Relaxed surfaces of TcW5As12 (P-1)

Miller indices refer to the conventional cell with roughly a = 6.9 Å, b = 6.7 Å, c = 13.7 Å, alpha = 82.9°, beta = 94.3°, gamma = 76.0°. A slab's termination, or an adsorbate's site, needn't be the most stable one. Unless it was free, the lattice is the bulk crystal's, which may come from another functional.

A (001) slab (24 As, 2 Tc and 10 W atoms), relaxed in RPBE:
36
Lattice="6.7379 0 0 1.6982 6.8308 0 0 0 26.6521" pbc="T T F"
As 3.39 4.378 7.335
As 6.711 4.376 7.345
As 5.019 1.127 7.475
As 1.691 1.152 7.48
W 1.691 6.135 8.408
Tc 5.042 6.161 8.473
W 1.688 3.362 9.247
W 5.039 3.384 9.224
As 3.365 1.48 9.75
As 6.726 1.481 9.748
As 3.368 5.31 10.191
As 6.733 5.312 10.183
As 1.681 3.619 11.933
As 5.046 3.614 11.945
As 3.362 0.693 12.194
As 6.723 0.704 12.195
W 3.373 5.619 12.862
W 6.737 5.612 12.857
W 3.36 2.772 13.79
W 6.734 2.779 13.795
As 1.673 0.867 14.458
As 5.05 0.856 14.457
As 1.687 4.777 14.707
As 5.052 4.772 14.719
As 3.365 3.08 16.461
As 6.738 3.079 16.469
As 1.67 0.08 16.903
As 5.047 0.079 16.904
W 1.694 5.006 17.428
W 5.045 5.028 17.405
Tc 1.691 2.229 18.179
W 5.042 2.256 18.244
As 3.345 0.407 19.172
As 6.754 0.432 19.177
As 3.344 4.013 19.317
As 6.76 4.015 19.307

A (001) slab with H added as an adsorbate (24 As, 1 H, 2 Tc and 10 W atoms), relaxed in RPBE with the first 24 atoms held:
37
Lattice="6.7379 0 0 1.6982 6.8308 0 0 0 26.6521" pbc="T T F"
As 3.39 4.378 6.085
As 6.711 4.376 6.095
As 5.019 1.127 6.225
As 1.691 1.152 6.23
W 1.691 6.135 7.158
Tc 5.042 6.161 7.223
W 1.688 3.362 7.997
W 5.039 3.384 7.974
As 3.365 1.48 8.5
As 6.726 1.481 8.498
As 3.368 5.31 8.941
As 6.733 5.312 8.933
As 1.681 3.619 10.683
As 5.046 3.614 10.695
As 3.362 0.693 10.944
As 6.723 0.704 10.945
W 3.373 5.619 11.612
W 6.737 5.612 11.607
W 3.36 2.772 12.54
W 6.734 2.779 12.545
As 1.673 0.867 13.208
As 5.05 0.856 13.207
As 1.687 4.777 13.457
As 5.052 4.772 13.469
As 3.351 3.073 15.234
As 6.745 3.075 15.239
As 1.677 0.081 15.674
As 5.038 0.074 15.679
W 1.702 4.994 16.139
W 5.035 5.003 16.149
Tc 1.681 2.225 16.962
W 5.05 2.225 17.072
As 3.301 0.356 17.948
As 6.792 0.381 17.954
As 3.322 4.065 18.082
As 6.78 4.096 18.067
H 5.06 2.175 18.8

A (001) slab with H added as an adsorbate (24 As, 1 H, 2 Tc and 10 W atoms), relaxed in RPBE with the first 24 atoms held:
37
Lattice="6.7379 0 0 1.6982 6.8308 0 0 0 26.6521" pbc="T T F"
As 3.39 4.378 6.085
As 6.711 4.376 6.095
As 5.019 1.127 6.225
As 1.691 1.152 6.23
W 1.691 6.135 7.158
Tc 5.042 6.161 7.223
W 1.688 3.362 7.997
W 5.039 3.384 7.974
As 3.365 1.48 8.5
As 6.726 1.481 8.498
As 3.368 5.31 8.941
As 6.733 5.312 8.933
As 1.681 3.619 10.683
As 5.046 3.614 10.695
As 3.362 0.693 10.944
As 6.723 0.704 10.945
W 3.373 5.619 11.612
W 6.737 5.612 11.607
W 3.36 2.772 12.54
W 6.734 2.779 12.545
As 1.673 0.867 13.208
As 5.05 0.856 13.207
As 1.687 4.777 13.457
As 5.052 4.772 13.469
As 3.37 3.074 15.221
As 6.727 3.078 15.228
As 1.658 0.074 15.67
As 5.051 0.083 15.665
W 5.045 5.016 16.119
W 1.686 4.979 16.171
Tc 1.693 2.199 17.019
W 5.032 2.259 17.014
As 3.386 0.354 17.932
As 6.699 0.401 17.944
As 3.346 4.06 18.078
As 6.75 4.052 18.065
H 1.712 2.086 18.675

A (001) slab with OH added as an adsorbate (24 As, 1 H, 1 O, 2 Tc and 10 W atoms), relaxed in RPBE with the first 24 atoms held:
38
Lattice="6.7379 0 0 1.6982 6.8308 0 0 0 26.6521" pbc="T T F"
As 3.39 4.378 6.085
As 6.711 4.376 6.095
As 5.019 1.127 6.225
As 1.691 1.152 6.23
W 1.691 6.135 7.158
Tc 5.042 6.161 7.223
W 1.688 3.362 7.997
W 5.039 3.384 7.974
As 3.365 1.48 8.5
As 6.726 1.481 8.498
As 3.368 5.31 8.941
As 6.733 5.312 8.933
As 1.681 3.619 10.683
As 5.046 3.614 10.695
As 3.362 0.693 10.944
As 6.723 0.704 10.945
W 3.373 5.619 11.612
W 6.737 5.612 11.607
W 3.36 2.772 12.54
W 6.734 2.779 12.545
As 1.673 0.867 13.208
As 5.05 0.856 13.207
As 1.687 4.777 13.457
As 5.052 4.772 13.469
As 3.356 3.074 15.254
As 6.747 3.067 15.27
As 1.689 0.103 15.657
As 5.037 0.138 15.691
W 1.696 5.04 16.101
W 5.041 4.996 16.151
Tc 1.705 2.244 16.966
W 5.043 2.259 17.205
As 0.089 0.34 17.931
As 3.296 0.281 17.945
As 6.85 4.224 18.042
As 3.232 4.2 18.054
O 5.072 2.333 19.211
H 4.793 1.542 19.709

A (001) slab with OH added as an adsorbate (24 As, 1 H, 1 O, 2 Tc and 10 W atoms), relaxed in RPBE with the first 24 atoms held:
38
Lattice="6.7379 0 0 1.6982 6.8308 0 0 0 26.6521" pbc="T T F"
As 3.39 4.378 6.085
As 6.711 4.376 6.095
As 5.019 1.127 6.225
As 1.691 1.152 6.23
W 1.691 6.135 7.158
Tc 5.042 6.161 7.223
W 1.688 3.362 7.997
W 5.039 3.384 7.974
As 3.365 1.48 8.5
As 6.726 1.481 8.498
As 3.368 5.31 8.941
As 6.733 5.312 8.933
As 1.681 3.619 10.683
As 5.046 3.614 10.695
As 3.362 0.693 10.944
As 6.723 0.704 10.945
W 3.373 5.619 11.612
W 6.737 5.612 11.607
W 3.36 2.772 12.54
W 6.734 2.779 12.545
As 1.673 0.867 13.208
As 5.05 0.856 13.207
As 1.687 4.777 13.457
As 5.052 4.772 13.469
As 3.35 3.087 15.212
As 6.743 3.14 15.171
As 1.683 0.053 15.659
As 5.044 0.102 15.662
W 1.665 5.019 16.143
W 5.101 4.985 16.237
Tc 1.652 2.226 16.905
W 5.042 2.27 17.001
As 6.733 0.427 17.897
As 6.838 3.88 18.087
As 3.25 4.03 18.113
O 5.01 6.102 18.061
As 3.304 1.359 18.621
H 5.569 5.686 18.753
